Relaxed crystal structures

Y3Cu4Sn4 (Immm), relaxed in r2SCAN:
{"group": "Immm", "cell": {"a": 4.453, "b": 6.933, "c": 14.659}, "sites": [["Y", "2a", 0, 0, 0], ["Y", "4j", 0.5, 0, 0.3684], ["Cu", "8l", 0, 0.3139, 0.3296], ["Sn", "4h", 0, 0.2024, 0.5], ["Sn", "4i", 0, 0, 0.2166]]}

Y9Cu (P4/mmm), relaxed in r2SCAN:
{"group": "P4/mmm", "cell": {"a": 3.631, "c": 46.875}, "sites": [["Y", "1a", 0, 0, 0], ["Cu", "2h", 0.5, 0.5, 0.037], ["Y", "2g", 0, 0, 0.0709], ["Y", "2h", 0.5, 0.5, 0.128], ["Y", "2g", 0, 0, 0.1816], ["Y", "2h", 0.5, 0.5, 0.2333], ["Y", "2g", 0, 0, 0.2875], ["Y", "2h", 0.5, 0.5, 0.3418], ["Y", "2g", 0, 0, 0.3937], ["Y", "2h", 0.5, 0.5, 0.4457], ["Y", "1b", 0, 0, 0.5]]}

CuIn8Sn (P4/mmm), relaxed in r2SCAN:
{"group": "P4/mmm", "cell": {"a": 3.184, "c": 48.709}, "sites": [["In", "1a", 0, 0, 0], ["Cu", "2h", 0.5, 0.5, 0.0341], ["Sn", "2g", 0, 0, 0.0697], ["In", "2h", 0.5, 0.5, 0.1289], ["In", "2g", 0, 0, 0.1816], ["In", "2h", 0.5, 0.5, 0.2346], ["In", "2g", 0, 0, 0.2877], ["In", "2h", 0.5, 0.5, 0.3405], ["In", "2g", 0, 0, 0.3939], ["In", "2h", 0.5, 0.5, 0.447], ["In", "1b", 0, 0, 0.5]]}

Li15Y3Cu2 (P4/mmm), relaxed in r2SCAN:
{"group": "P4/mmm", "cell": {"a": 3.501, "c": 34.967}, "sites": [["Y", "1a", 0, 0, 0], ["Cu", "2h", 0.5, 0.5, 0.0509], ["Y", "2g", 0, 0, 0.0964], ["Li", "2h", 0.5, 0.5, 0.1622], ["Li", "2g", 0, 0, 0.2063], ["Li", "2h", 0.5, 0.5, 0.2561], ["Li", "2g", 0, 0, 0.3046], ["Li", "2h", 0.5, 0.5, 0.3536], ["Li", "2g", 0, 0, 0.4023], ["Li", "2h", 0.5, 0.5, 0.4511], ["Li", "1b", 0, 0, 0.5]]}

Na15Y3Cu2 (P4/mmm), relaxed in r2SCAN:
{"group": "P4/mmm", "cell": {"a": 3.535, "c": 52.995}, "sites": [["Y", "1a", 0, 0, 0], ["Cu", "2h", 0.5, 0.5, 0.0335], ["Y", "2g", 0, 0, 0.0629], ["Na", "2h", 0.5, 0.5, 0.1192], ["Na", "2g", 0, 0, 0.1741], ["Na", "2h", 0.5, 0.5, 0.2283], ["Na", "2g", 0, 0, 0.2827], ["Na", "2h", 0.5, 0.5, 0.3369], ["Na", "2g", 0, 0, 0.3913], ["Na", "2h", 0.5, 0.5, 0.4457], ["Na", "1b", 0, 0, 0.5]]}

Ba6YCu3 (P-3m1), relaxed in r2SCAN:
{"group": "P-3m1", "cell": {"a": 4.423, "c": 51.843}, "sites": [["Cu", "2d", "1/3", "2/3", 0], ["Y", "2c", 0, 0, 0.0323], ["Cu", "2d", "1/3", "2/3", 0.0618], ["Cu", "2d", "1/3", "2/3", 0.9383], ["Ba", "2c", 0, 0, 0.1046], ["Ba", "2d", "1/3", "2/3", 0.1802], ["Ba", "2c", 0, 0, 0.2511], ["Ba", "2d", "1/3", "2/3", 0.3214], ["Ba", "2c", 0, 0, 0.3922], ["Ba", "2d", "1/3", "2/3", 0.4636]]}

Sr6YCu3 (P-3m1), relaxed in r2SCAN:
{"group": "P-3m1", "cell": {"a": 4.27, "c": 50.454}, "sites": [["Cu", "2d", "1/3", "2/3", 0], ["Y", "2c", 0, 0, 0.0345], ["Cu", "2d", "1/3", "2/3", 0.0681], ["Cu", "2d", "1/3", "2/3", 0.932], ["Sr", "2c", 0, 0, 0.109], ["Sr", "2d", "1/3", "2/3", 0.1824], ["Sr", "2d", "1/3", "2/3", 0.7467], ["Sr", "2c", 0, 0, 0.3239], ["Sr", "2d", "1/3", "2/3", 0.3944], ["Sr", "2d", "1/3", "2/3", 0.5357]]}
